Relaxed structures from a DFT study of these cases:
- tetrakis(dimethylamido)hafnium adsorbed on a full inhibitor layer of hexamethyldisilazane (bound by SiMe3(NHSiMe3) + H* → SiC3H9* + SiC3H11N; 2.5 per nm²) on amorphous HfO2 with 6.7 OH per nm²
- the reaction Hf(NMe2)4 → HfC8H24N4(H)* (in which the surface's O-H bond parts, with what it took from the surface in brackets; Hf(NMe2)4 = tetrakis(dimethylamido)hafnium) at a full inhibitor layer of hexamethyldisilazane (bound by SiMe3(NHSiMe3) + H* → SiC3H9* + SiC3H11N; 2.5 per nm²) on amorphous HfO2 with 6.7 OH per nm²
- the reaction O-H* + Hf(NMe2)4 → O-Hf(NMe2)3* + HNMe2 (Hf(NMe2)4 = tetrakis(dimethylamido)hafnium) at a full inhibitor layer of hexamethyldisilazane (bound by SiMe3(NHSiMe3) + H* → SiC3H9* + SiC3H11N; 2.5 per nm²) on amorphous HfO2 with 6.7 OH per nm²
- the reaction O-[C3H9Si]* + Hf(NMe2)4 → O-Hf(NMe2)3* + [C3H9Si]NMe2 (Hf(NMe2)4 = tetrakis(dimethylamido)hafnium) at a full inhibitor layer of hexamethyldisilazane (bound by SiMe3(NHSiMe3) + H* → SiC3H9* + SiC3H11N; 2.5 per nm²) on amorphous HfO2 with 6.7 OH per nm²
- tetrakis(dimethylamido)hafnium adsorbed on a full inhibitor layer of hexamethyldisilazane (bound by SiMe3(NHSiMe3) + H* → SiC3H9* + SiC3H11N; 2.5 per nm²), less one molecule per cell, on amorphous HfO2 with 6.7 OH per nm²
- the reaction O-H* + Hf(NMe2)4 → O-Hf(NMe2)3* + HNMe2 (Hf(NMe2)4 = tetrakis(dimethylamido)hafnium) at a full inhibitor layer of hexamethyldisilazane (bound by SiMe3(NHSiMe3) + H* → SiC3H9* + SiC3H11N; 2.5 per nm²), less one molecule per cell, on amorphous HfO2 with 6.7 OH per nm²
- the reaction Hf(NMe2)4 → HfC8H24N4(H)* (in which the surface's O-H bond parts, with what it took from the surface in brackets; Hf(NMe2)4 = tetrakis(dimethylamido)hafnium) at a full inhibitor layer of hexamethyldisilazane (bound by SiMe3(NHSiMe3) + H* → SiC3H9* + SiC3H11N; 2.5 per nm²), less one molecule per cell, on amorphous HfO2 with 6.7 OH per nm²
- the reaction O-[C3H9Si]* + Hf(NMe2)4 → O-Hf(NMe2)3* + [C3H9Si]NMe2 (Hf(NMe2)4 = tetrakis(dimethylamido)hafnium) at a full inhibitor layer of hexamethyldisilazane (bound by SiMe3(NHSiMe3) + H* → SiC3H9* + SiC3H11N; 2.5 per nm²), less one molecule per cell, on amorphous HfO2 with 6.7 OH per nm²

They can include metastable forms and reference structures, such as a clean host or a free molecule. Learned potentials proposed many of the starting structures, and made any amorphous part.

A slab (C17H62Hf29N4O63Si3), relaxed in r2SCAN+rVV10 with the first 49 atoms held:
178
Lattice="11.0452 0 0 -0.3012 10.8186 0 0 0 32.5" pbc="T T F"
H 3.936 6.808 6
O 4.147 7.473 6.655
H 0.503 1.544 7.021
H 2.618 3.776 7.005
O 1.034 0.885 7.479
O 1.971 3.436 7.627
H 6.892 8.544 7.691
O 1.544 9.102 7.869
O 9.528 8.735 8.066
Hf 3.057 7.979 8.209
H 4.377 10.627 8.22
O 2.018 6.307 8.3
O 4.565 9.685 8.312
O 6.901 8.257 8.61
Hf -0.088 9.996 8.559
O 10.165 4.413 8.75
Hf 2.333 1.742 8.914
O 4.261 1.958 8.916
Hf 1.026 4.792 8.981
H 6.879 6.044 8.958
O 9.872 0.572 9.287
O 6.962 5.309 9.578
O 7.571 2.533 9.751
Hf 8.725 8.243 9.782
O 1.72 0.124 9.932
Hf 5.617 9.168 10.042
O 1.548 3.061 10.13
Hf 8.717 4.309 10.109
O 3.958 7.954 10.117
Hf 5.618 2.347 10.356
O 9.403 6.454 10.389
O 10.53 9.066 10.431
O 5.564 0.263 10.567
Hf 8.797 1.012 10.78
O 7.66 9.826 10.836
O 0.983 5.385 10.872
O 5.046 4.194 10.951
O 6.887 7.56 10.973
O 9.74 2.813 11.216
Hf 6.206 5.764 11.69
O 1.466 8.172 11.661
Hf 0.733 10.249 11.7
Hf -0.152 6.857 11.828
Hf 0.517 3.438 11.92
O 7.726 4.499 11.956
O 4.279 2.079 12.061
O 6.846 1.814 12.203
Hf 3.387 7.977 12.179
O 5.192 9.052 12.168
O 9.962 0.187 12.264
O 0.996 1.493 12.35
O 4.173 6.124 12.345
Hf 5.188 0.31 12.647
O 10.281 5.044 12.593
O 2.783 10.193 12.571
Hf 4.036 3.953 12.811
O 9.4 8.105 12.808
Hf 7.375 8.679 12.76
O 2.065 4.022 13.15
O 6.746 6.882 13.477
O 6.723 10.459 13.488
Hf 7.475 3.155 13.582
O 5.801 4.324 13.603
O 0.436 9.91 13.729
O 0.389 6.872 13.915
Hf 10.775 1.069 13.991
O -0.065 3.159 14.199
O 2.993 8.096 14.244
O 8.844 1.753 14.33
Hf 10.235 5.155 14.579
O 4.206 10.81 14.556
Hf 2.251 10.072 14.745
O 3.847 2.78 14.797
O 8.288 4.704 14.845
Hf 10.139 8.612 14.754
O 6.453 1.871 14.89
O 7.91 8.75 14.893
H 5.724 4.931 14.953
O 1.547 1.232 15.07
Hf 1.865 3.343 15.1
Hf 7.878 0.163 15.165
O 3.2 5.218 15.16
Hf 7.469 6.668 15.404
Hf 1.894 6.817 15.378
O 9.599 10.53 15.381
O 9.503 6.841 15.616
O 0.75 5.029 15.824
Hf 4.822 1.459 15.909
O 5.824 5.375 15.872
O 0.979 8.639 15.863
O 3.067 10.799 16.677
O 6.637 0.297 16.85
Hf 4.17 4.876 16.936
H 10.553 2.64 17.248
O 2.565 3.432 17.151
O 2.927 6.625 17.214
O 6.963 7.356 17.194
H 2.7 0.111 17.357
H 0.378 1.106 17.363
O 5.135 2.978 17.376
H 6.017 3.087 17.745
H 6.378 6.848 17.768
C 0.147 2.03 17.898
H 9.168 10.571 17.92
H 2.973 7.166 18.007
H 8.338 8.998 17.988
C 8.41 9.988 18.449
Si 6.749 10.815 18.437
Si 1.659 2.966 18.469
H 0.286 9.457 18.489
H 5.297 8.863 18.607
H 0.52 5.119 18.705
O 4.858 5.498 18.707
H 10.596 1.771 18.779
H 1.446 8.186 18.82
H 7.82 2.344 18.865
H 3.225 1.102 19.002
C 5.418 9.774 19.198
H 4.462 10.303 19.211
C 0.982 9.085 19.255
C 7.181 1.615 19.377
C 1.109 4.49 19.377
H 1.769 9.83 19.407
H 8.763 9.863 19.476
C 2.721 1.895 19.559
H 6.202 2.066 19.556
H 9.693 7.87 19.569
H 1.961 5.077 19.727
H 7.013 7.434 19.844
H 3.509 2.493 20.02
H -0.118 6.741 20.146
H 0.496 4.238 20.247
H 3.757 8.068 20.179
H 5.662 9.495 20.226
H 7.525 5.821 20.327
Si 5.058 5.921 20.278
H 2.137 1.422 20.355
H 7.633 1.431 20.356
C 10.423 7.691 20.368
C 6.783 6.604 20.515
N 0.326 8.787 20.502
H 2.748 6.746 20.772
C 3.756 7.168 20.795
H 5.498 3.609 21.13
H 9.851 7.554 21.297
H 9.744 0.261 21.416
C 4.861 4.449 21.417
H 3.827 4.098 21.454
H 6.923 6.951 21.543
H 3.948 0.653 21.732
H 3.935 7.481 21.829
H 8.011 10.189 21.958
H 3.359 9.759 22.056
C 8.904 10.736 22.307
H 5.14 4.736 22.435
H 0.665 6.247 22.381
Hf 0.552 9.401 22.427
C 3.191 10.77 22.446
H 2.203 2.314 22.506
N 2.074 0.204 22.626
H 8.851 0.811 22.844
N 9.756 9.912 23.138
C 1.821 1.52 23.167
H 2.206 6.006 23.215
H 0.749 1.677 23.303
C 1.203 6.451 23.31
H 4.049 0.037 23.393
N 1.269 7.872 23.568
H 2.311 1.66 24.144
H 0.688 5.916 24.122
H 8.174 8.86 24.071
C 9.068 9.453 24.323
H 3.051 7.783 24.716
C 2.017 8.158 24.777
H 9.725 8.826 24.927
H 8.729 10.294 24.947
H 2.066 9.236 24.958
H 1.555 7.692 25.66

A slab (C17H62Hf29N4O63Si3), relaxed in r2SCAN+rVV10 with the first 49 atoms held:
178
Lattice="11.0452 0 0 -0.3012 10.8186 0 0 0 32.5" pbc="T T F"
H 3.936 6.808 6
O 4.147 7.473 6.655
H 0.503 1.544 7.021
H 2.618 3.776 7.005
O 1.034 0.885 7.479
O 1.971 3.436 7.627
H 6.892 8.544 7.691
O 1.544 9.102 7.87
O 9.528 8.735 8.066
Hf 3.057 7.979 8.209
H 4.377 10.627 8.22
O 2.018 6.307 8.3
O 4.565 9.685 8.312
O 6.901 8.257 8.61
Hf -0.088 9.996 8.559
O 10.165 4.413 8.75
Hf 2.333 1.742 8.914
O 4.261 1.958 8.916
Hf 1.026 4.792 8.981
H 6.879 6.044 8.958
O 9.872 0.572 9.287
O 6.962 5.309 9.578
O 7.571 2.533 9.751
Hf 8.725 8.243 9.782
O 1.72 0.124 9.932
Hf 5.617 9.168 10.042
O 1.548 3.061 10.13
Hf 8.717 4.309 10.109
O 3.958 7.954 10.117
Hf 5.618 2.347 10.356
O 9.403 6.454 10.389
O 10.53 9.066 10.431
O 5.564 0.263 10.567
Hf 8.797 1.012 10.78
O 7.66 9.826 10.836
O 0.983 5.385 10.872
O 5.046 4.194 10.951
O 6.887 7.56 10.973
O 9.74 2.813 11.216
Hf 6.206 5.764 11.69
O 1.466 8.172 11.661
Hf 0.733 10.249 11.7
Hf -0.152 6.857 11.828
Hf 0.517 3.438 11.92
O 7.726 4.499 11.956
O 4.279 2.079 12.061
O 6.846 1.814 12.203
Hf 3.387 7.977 12.179
O 5.192 9.052 12.168
O 9.963 0.184 12.264
O 4.175 6.124 12.35
O 0.995 1.493 12.351
Hf 5.181 0.307 12.647
O 10.284 5.044 12.595
O 2.783 10.194 12.571
Hf 4.038 3.954 12.812
O 9.402 8.102 12.803
Hf 7.379 8.689 12.754
O 2.067 4.017 13.152
O 6.74 6.888 13.471
O 6.717 10.462 13.488
Hf 7.481 3.149 13.582
O 5.805 4.319 13.6
O 0.438 9.91 13.732
O 0.386 6.877 13.92
Hf 10.777 1.068 13.995
O -0.065 3.16 14.202
O 2.993 8.101 14.244
O 8.848 1.747 14.324
Hf 10.236 5.157 14.58
O 4.201 10.815 14.559
O 3.854 2.786 14.817
O 8.291 4.698 14.837
Hf 10.138 8.61 14.755
Hf 2.249 10.076 14.754
O 6.463 1.874 14.904
O 7.923 8.757 14.873
H 5.745 4.885 14.957
O 1.545 1.235 15.077
Hf 1.866 3.342 15.104
Hf 7.883 0.156 15.166
O 3.209 5.224 15.156
Hf 7.452 6.663 15.379
Hf 1.899 6.819 15.378
O 9.604 10.531 15.392
O 9.487 6.84 15.621
O 0.753 5.034 15.821
Hf 4.831 1.457 15.918
O 5.848 5.327 15.878
O 0.982 8.639 15.871
O 3.368 -0.001 16.686
O 6.643 0.27 16.847
Hf 4.177 4.866 16.932
O 6.826 7.452 17.081
H 10.522 2.715 17.231
O 2.554 3.441 17.158
O 2.936 6.621 17.212
H 2.708 0.151 17.37
O 5.12 2.959 17.405
H 0.334 1.185 17.452
H 6.279 6.93 17.679
H 5.997 3.066 17.787
C 0.094 2.138 17.93
H 8.321 8.932 17.926
H 2.947 7.15 18.013
H 9.12 10.516 18.07
Si 6.686 10.712 18.436
Si 1.6 3.101 18.482
H 0.569 5.304 18.461
H 5.092 8.842 18.495
C 8.342 9.869 18.488
O 4.901 5.501 18.683
H 10.794 8.68 18.692
H 10.515 1.93 18.805
H 7.788 2.21 18.943
C 5.259 9.73 19.107
H 4.349 10.336 19.079
C 1.056 4.707 19.235
H 2.848 1.101 19.321
H 1.192 7.851 19.286
C 7.125 1.482 19.423
H 10.642 7.11 19.496
C 0.132 8.06 19.512
H 8.638 9.63 19.515
H 6.15 1.945 19.587
H 1.897 5.286 19.622
H 6.983 7.672 19.605
C 2.625 2.108 19.682
H 3.582 2.609 19.848
H 7.733 6.1 19.814
H 0.11 10.679 20.021
H 0.349 4.566 20.056
H 5.427 9.424 20.141
Si 5.307 5.905 20.217
C 6.964 6.769 20.213
H 3.667 7.813 20.332
H 7.549 1.271 20.41
H 1.66 9.982 20.527
H 2.121 2.003 20.646
N -0.017 8.715 20.795
C 0.586 10.031 20.774
H 6.259 3.727 20.975
C 3.97 6.982 20.973
H 3.079 6.392 21.206
H 7.262 7.048 21.228
C 5.476 4.405 21.321
H 4.547 3.838 21.409
H 9.729 4.185 21.556
H 0.497 10.524 21.747
H 8.326 10.134 21.766
H 4.325 7.415 21.914
H 6.811 9.252 22.024
H 8.582 5.432 22.057
H 1.097 4.443 22.269
H 5.752 4.734 22.328
C 9.496 4.912 22.351
C 7.746 9.579 22.507
N 10.58 5.845 22.569
Hf 10.407 7.888 22.557
H 2.214 8.334 22.737
C 0.733 5.164 23.017
N 8.51 8.463 23.012
H 1.541 5.876 23.208
H 9.272 4.328 23.259
H 7.468 10.277 23.311
H 6.853 7.284 23.616
C 1.988 8.704 23.743
H 2.385 9.729 23.806
H 0.559 4.605 23.95
C 7.783 7.717 24.019
N 0.564 8.664 23.998
H 8.387 6.888 24.404
H 2.555 8.089 24.459
H 7.502 8.349 24.874
C 0.224 9.21 25.292
H 10.189 9.181 25.447
H 0.55 10.257 25.389
H 0.7 8.646 26.108

A slab (C17H62Hf29N4O63Si3), relaxed in r2SCAN+rVV10 with the first 49 atoms held:
178
Lattice="11.0452 0 0 -0.3012 10.8186 0 0 0 32.5" pbc="T T F"
H 3.936 6.808 6
O 4.147 7.473 6.655
H 0.503 1.544 7.021
H 2.618 3.776 7.005
O 1.034 0.885 7.479
O 1.971 3.436 7.627
H 6.892 8.544 7.691
O 1.544 9.102 7.869
O 9.528 8.735 8.066
Hf 3.057 7.979 8.209
H 4.377 10.627 8.22
O 2.018 6.307 8.3
O 4.565 9.685 8.312
O 6.901 8.257 8.61
Hf -0.088 9.996 8.559
O 10.165 4.413 8.75
Hf 2.333 1.742 8.914
O 4.261 1.958 8.916
Hf 1.026 4.792 8.981
H 6.879 6.044 8.958
O 9.872 0.572 9.287
O 6.962 5.309 9.578
O 7.571 2.533 9.751
Hf 8.725 8.243 9.782
O 1.72 0.124 9.932
Hf 5.617 9.168 10.042
O 1.548 3.061 10.13
Hf 8.717 4.309 10.109
O 3.958 7.954 10.117
Hf 5.618 2.347 10.356
O 9.403 6.454 10.389
O 10.53 9.066 10.431
O 5.564 0.263 10.567
Hf 8.797 1.012 10.78
O 7.66 9.826 10.836
O 0.983 5.385 10.872
O 5.046 4.194 10.951
O 6.887 7.56 10.973
O 9.74 2.813 11.216
Hf 6.206 5.764 11.69
O 1.466 8.172 11.661
Hf 0.733 10.249 11.7
Hf -0.152 6.857 11.828
Hf 0.517 3.438 11.92
O 7.726 4.499 11.956
O 4.279 2.079 12.061
O 6.846 1.814 12.203
Hf 3.387 7.977 12.179
O 5.192 9.052 12.168
O 9.963 0.186 12.263
O 0.997 1.494 12.35
O 4.175 6.124 12.349
Hf 5.186 0.309 12.647
O 10.281 5.044 12.592
O 2.783 10.194 12.571
Hf 4.037 3.954 12.81
O 9.399 8.105 12.806
Hf 7.375 8.678 12.76
O 2.065 4.021 13.152
O 6.744 6.88 13.477
O 6.725 10.458 13.485
Hf 7.474 3.155 13.582
O 5.8 4.321 13.604
O 0.436 9.909 13.728
O 0.388 6.873 13.915
Hf 10.776 1.07 13.991
O -0.065 3.159 14.199
O 2.992 8.095 14.243
O 8.845 1.754 14.328
Hf 10.234 5.155 14.578
O 4.207 10.808 14.557
Hf 2.251 10.072 14.745
O 3.847 2.78 14.809
O 8.287 4.703 14.845
Hf 10.138 8.611 14.753
O 6.452 1.868 14.889
O 7.909 8.748 14.892
H 5.722 4.924 14.959
O 1.547 1.232 15.07
Hf 1.863 3.343 15.101
Hf 7.879 0.163 15.161
O 3.2 5.22 15.161
Hf 7.466 6.665 15.404
Hf 1.892 6.817 15.379
O 9.599 10.529 15.376
O 9.5 6.84 15.616
O 0.748 5.031 15.822
Hf 4.824 1.455 15.912
O 5.824 5.365 15.879
O 0.977 8.639 15.865
O 3.065 10.798 16.676
O 6.641 0.292 16.848
Hf 4.163 4.869 16.939
H 10.522 2.682 17.229
O 2.548 3.437 17.156
O 2.92 6.621 17.219
O 6.954 7.36 17.19
H 2.691 0.124 17.345
H 0.337 1.141 17.349
O 5.117 2.966 17.39
H 5.984 3.068 17.794
H 6.37 6.853 17.763
C 0.106 2.066 17.883
H 9.179 10.544 17.85
H 2.957 7.156 18.015
H 8.348 8.975 17.985
C 8.435 9.977 18.416
Si 6.778 10.817 18.429
Si 1.626 2.983 18.467
H 5.305 8.885 18.632
H 0.188 9.342 18.559
H 0.523 5.16 18.709
O 4.853 5.498 18.706
H 10.547 1.808 18.759
H 7.843 2.358 18.794
H 1.341 8.065 18.912
H 3.109 1.055 19.019
C 5.449 9.795 19.22
C 7.241 1.628 19.348
C 0.907 8.995 19.314
H 4.501 10.338 19.254
C 1.099 4.516 19.378
H 1.708 9.735 19.399
H 8.821 9.88 19.434
C 2.66 1.888 19.564
H 6.266 2.069 19.572
H 1.962 5.085 19.733
H 9.568 7.871 19.843
H 7.001 7.434 19.867
H 3.488 2.457 19.993
H 0.48 4.27 20.246
H 3.78 8.074 20.18
H 5.711 9.512 20.243
H 7.745 1.464 20.305
H 7.526 5.806 20.282
Si 5.055 5.912 20.277
H 10.835 6.726 20.317
H 2.073 1.464 20.384
C 6.787 6.58 20.513
C 10.37 7.689 20.57
N 0.297 8.771 20.601
H 2.757 6.769 20.791
C 3.772 7.176 20.8
H 5.47 3.59 21.114
H 3.801 4.093 21.431
C 4.839 4.434 21.405
H 6.946 6.891 21.55
H 8.964 10.475 21.47
H 9.886 7.572 21.552
H 3.978 0.638 21.722
H 3.966 7.492 21.83
H 3.413 9.743 22.073
H 5.113 4.709 22.429
H 0.848 6.253 22.446
Hf 0.59 9.398 22.507
C 8.709 10.421 22.531
C 3.25 10.757 22.456
H 2.246 2.293 22.552
H 7.851 9.734 22.638
N 2.138 0.182 22.676
H 8.665 0.6 22.845
C 1.894 1.497 23.227
H 2.364 6.045 23.333
N 9.853 9.986 23.302
H 4.133 0.039 23.386
H 0.826 1.643 23.399
C 1.349 6.471 23.393
N 1.378 7.893 23.645
H 2.419 1.64 24.185
H 0.816 5.927 24.188
C 9.553 9.914 24.715
H 3.108 7.838 24.869
C 2.067 8.201 24.881
H 8.728 9.214 24.925
H 2.099 9.283 25.048
H 9.56 0.077 25.118
H 10.425 9.569 25.278
H 1.574 7.741 25.752

A slab (C9H38Hf28O63Si3), relaxed in r2SCAN+rVV10 with the first 49 atoms held:
141
Lattice="11.0452 0 0 -0.3012 10.8186 0 0 0 30" pbc="T T F"
H 3.936 6.808 6
O 4.147 7.473 6.655
H 0.503 1.544 7.021
H 2.618 3.776 7.005
O 1.034 0.885 7.479
O 1.971 3.436 7.627
H 6.892 8.544 7.691
O 1.544 9.102 7.87
O 9.528 8.735 8.066
Hf 3.057 7.979 8.209
H 4.377 10.627 8.22
O 2.018 6.307 8.3
O 4.565 9.685 8.312
O 6.901 8.257 8.61
Hf -0.088 9.996 8.559
O 10.165 4.413 8.75
Hf 2.333 1.742 8.914
O 4.261 1.958 8.916
Hf 1.026 4.792 8.981
H 6.879 6.044 8.958
O 9.872 0.572 9.287
O 6.962 5.309 9.578
O 7.571 2.533 9.751
Hf 8.725 8.243 9.782
O 1.72 0.124 9.932
Hf 5.617 9.168 10.042
O 1.548 3.061 10.13
Hf 8.717 4.309 10.109
O 3.958 7.954 10.117
Hf 5.618 2.347 10.356
O 9.403 6.454 10.389
O 10.53 9.066 10.431
O 5.564 0.263 10.567
Hf 8.797 1.012 10.78
O 7.66 9.826 10.836
O 0.983 5.385 10.872
O 5.046 4.194 10.951
O 6.887 7.56 10.973
O 9.74 2.813 11.216
Hf 6.206 5.764 11.69
O 1.466 8.172 11.661
Hf 0.733 10.249 11.7
Hf -0.152 6.857 11.828
Hf 0.517 3.438 11.92
O 7.726 4.499 11.956
O 4.279 2.079 12.061
O 6.846 1.814 12.203
Hf 3.387 7.977 12.179
O 5.192 9.052 12.168
O 9.966 0.183 12.261
O 0.998 1.494 12.35
O 4.175 6.123 12.348
Hf 5.181 0.306 12.646
O 10.281 5.044 12.591
O 2.785 10.195 12.571
Hf 4.038 3.955 12.809
O 9.4 8.105 12.805
Hf 7.376 8.68 12.759
O 2.068 4.013 13.152
O 6.74 6.881 13.475
O 6.72 10.458 13.486
Hf 7.479 3.151 13.581
O 5.802 4.315 13.601
O 0.439 9.91 13.73
O 0.386 6.876 13.914
Hf 10.778 1.069 13.99
O -0.065 3.159 14.197
O 2.995 8.101 14.243
O 8.85 1.749 14.316
O 4.505 0 14.558
Hf 10.234 5.156 14.575
O 3.852 2.788 14.836
O 8.289 4.7 14.842
Hf 10.137 8.611 14.754
Hf 2.249 10.079 14.755
O 6.469 1.873 14.908
O 7.915 8.749 14.885
H 5.729 4.902 14.956
O 1.546 1.232 15.076
Hf 1.862 3.343 15.103
Hf 7.887 0.159 15.16
O 3.201 5.223 15.15
Hf 7.46 6.659 15.397
Hf 1.894 6.821 15.374
O 9.603 10.53 15.384
O 9.495 6.839 15.614
O 0.75 5.036 15.815
Hf 4.839 1.455 15.921
O 5.83 5.342 15.876
O 0.981 8.64 15.866
O 3.08 10.817 16.686
O 6.667 0.259 16.85
Hf 4.16 4.86 16.927
H 10.379 3.028 17.242
O 2.523 3.447 17.164
O 2.91 6.611 17.214
O 6.91 7.375 17.158
H 0.104 1.427 17.25
H 2.74 0.162 17.382
O 5.1 2.955 17.418
H 6.331 6.863 17.735
C 10.978 2.333 17.839
H 5.964 3.063 17.829
H 2.938 7.13 18.02
H 8.371 8.91 17.977
H 9.205 10.484 18.05
Si 6.756 10.723 18.432
Si 1.526 3.098 18.452
C 8.412 9.873 18.491
H 5.23 8.813 18.55
H 10.375 2.05 18.708
H 0.652 5.382 18.715
O 4.869 5.519 18.673
H 7.81 2.253 18.864
C 5.376 9.712 19.153
H 4.441 10.28 19.152
H 2.227 0.83 19.253
C 7.189 1.516 19.386
C 1.161 4.672 19.372
H 8.688 9.685 19.534
C 2.399 1.866 19.562
H 3.477 2.042 19.572
H 6.205 1.951 19.572
H 2.08 5.142 19.727
H 7.052 7.404 19.872
H 7.602 5.753 20.114
H 0.525 4.485 20.241
H 3.706 7.907 20.231
H 5.589 9.414 20.182
Si 5.137 5.841 20.257
H 7.652 1.342 20.362
C 6.876 6.498 20.454
H 2.036 1.945 20.59
C 3.876 7.07 20.91
H 5.697 3.527 21.007
H 2.914 6.592 21.11
H 3.966 3.846 21.171
C 4.96 4.285 21.28
H 7.094 6.718 21.502
H 4.223 7.495 21.856
H 5.102 4.514 22.34

A slab (C17H62Hf29N4O63Si3), relaxed in r2SCAN+rVV10 with the first 49 atoms held:
178
Lattice="11.0452 0 0 -0.3012 10.8186 0 0 0 32.5" pbc="T T F"
H 3.936 6.808 6
O 4.147 7.473 6.655
H 0.503 1.544 7.021
H 2.618 3.776 7.005
O 1.034 0.885 7.479
O 1.971 3.436 7.627
H 6.892 8.544 7.691
O 1.544 9.102 7.869
O 9.528 8.735 8.066
Hf 3.057 7.979 8.209
H 4.377 10.627 8.22
O 2.018 6.307 8.3
O 4.565 9.685 8.312
O 6.901 8.257 8.61
Hf -0.088 9.996 8.559
O 10.165 4.413 8.75
Hf 2.333 1.742 8.914
O 4.261 1.958 8.916
Hf 1.026 4.792 8.981
H 6.879 6.044 8.958
O 9.872 0.572 9.287
O 6.962 5.309 9.578
O 7.571 2.533 9.751
Hf 8.725 8.243 9.782
O 1.72 0.124 9.932
Hf 5.617 9.168 10.042
O 1.548 3.061 10.13
Hf 8.717 4.309 10.109
O 3.958 7.954 10.117
Hf 5.618 2.347 10.356
O 9.403 6.454 10.389
O 10.53 9.066 10.431
O 5.564 0.263 10.567
Hf 8.797 1.012 10.78
O 7.66 9.826 10.836
O 0.983 5.385 10.872
O 5.046 4.194 10.951
O 6.887 7.56 10.973
O 9.74 2.813 11.216
Hf 6.206 5.764 11.69
O 1.466 8.172 11.661
Hf 0.733 10.249 11.7
Hf -0.152 6.857 11.828
Hf 0.517 3.438 11.92
O 7.726 4.499 11.956
O 4.279 2.079 12.061
O 6.846 1.814 12.203
Hf 3.387 7.977 12.179
O 5.192 9.052 12.168
O 9.967 0.184 12.251
O 0.994 1.509 12.36
O 4.139 6.118 12.372
Hf 5.194 0.313 12.638
O 10.302 5.041 12.613
O 2.777 10.189 12.561
Hf 4.024 3.933 12.775
O 9.378 8.103 12.77
Hf 7.356 8.694 12.768
O 2.065 4.085 13.244
O 5.783 4.331 13.547
O 6.707 6.895 13.457
O 6.67 10.467 13.534
Hf 7.457 3.171 13.598
O 0.421 9.902 13.731
O 0.369 6.928 13.917
Hf 10.725 1.047 13.985
O 8.806 1.715 14.299
O -0.085 3.133 14.255
O 3.003 8.128 14.253
O 4.426 0.191 14.514
Hf 10.307 5.171 14.589
Hf 10.072 8.584 14.722
Hf 2.253 10.128 14.721
O 3.833 3.007 14.834
O 8.34 4.668 14.803
O 7.924 8.759 14.835
O 1.543 1.195 15.042
O 6.454 1.953 14.97
Hf 7.854 0.154 15.206
Hf 1.843 3.217 15.167
H 5.573 4.811 15.161
Hf 7.381 6.547 15.358
O 9.58 10.526 15.387
Hf 1.902 6.981 15.484
O 9.475 6.811 15.604
O 0.972 5.074 15.7
O 0.981 8.685 15.915
Hf 4.805 1.577 15.954
O 5.794 5.305 15.979
O 3.394 0.03 16.645
O 3.261 6.325 16.721
O 6.523 0.254 16.827
H 7.928 3.731 16.914
O 6.901 7.486 16.998
H 10.691 1.846 17.179
O 2.529 3.307 17.175
H 2.82 0.075 17.415
H 0.759 0.507 17.369
H 4.725 8.64 17.543
O 5.098 2.891 17.575
Hf 4.296 4.921 17.703
H 6.513 6.937 17.701
H 6.031 2.928 17.833
H 8.388 8.971 17.798
C 0.393 1.411 17.854
C 8.131 3.505 17.964
H 9.217 3.482 18.089
H 7.797 2.483 18.17
H 9.099 6.496 18.235
H 1.108 8.332 18.231
Si 6.359 10.337 18.338
H 8.796 10.632 18.317
Si 1.654 2.669 18.454
H 1.272 6.569 18.478
C 4.975 9.101 18.498
C 8.132 9.777 18.483
H 0.114 4.583 18.558
O 6.027 5.416 18.629
H 10.889 1.11 18.753
H 4.099 9.632 18.882
C 1.149 7.531 18.977
Si 7.464 4.825 19.147
H 3.369 0.999 19.174
C 8.751 6.172 19.219
H 5.235 8.316 19.209
C 0.589 3.938 19.301
H 3.09 7.864 19.345
O 3.438 5.142 19.426
H 0.201 7.535 19.511
H 8.326 9.423 19.5
H 5.577 1.418 19.601
C 2.816 1.822 19.633
C 6.422 0.743 19.732
H 8.385 7.054 19.747
H 9.606 5.783 19.775
H 7.311 1.343 19.932
H 10.841 3.444 19.87
N 2.259 7.736 19.92
H 3.549 2.531 20.022
H 1.147 4.576 19.98
H 1.734 9.8 20.005
H 2.264 1.413 20.482
H 6.223 0.162 20.64
H 6.204 6.894 20.57
C 2.05 8.982 20.666
C 7.311 4.076 20.847
H 6.401 3.484 20.959
H 0.134 6.338 20.983
H 8.17 3.434 21.065
H 6.277 8.536 21.238
H 2.972 9.266 21.171
Hf 3.332 5.916 21.286
H 1.275 8.824 21.417
C 6.027 7.487 21.469
H 7.284 4.853 21.612
N 4.661 7.344 21.911
H 2.444 3.209 22.059
C 0.235 6.228 22.059
H 6.745 7.158 22.239
H 10.655 5.369 22.358
N 1.614 6.041 22.436
H 3.913 2.299 22.453
N 4.114 4.418 22.48
H 10.834 7.119 22.533
C 3.341 3.212 22.685
H 4.623 9.198 22.938
C 4.424 8.127 23.109
H 5.75 5.41 23.338
H 5.866 3.643 23.391
H 3.389 8.031 23.442
C 5.17 4.494 23.461
H 3.007 3.124 23.732
C 1.688 5.831 23.872
H 5.079 7.81 23.936
H 1.103 4.953 24.187
H 2.717 5.684 24.199
H 1.28 6.697 24.418
H 4.768 4.484 24.489
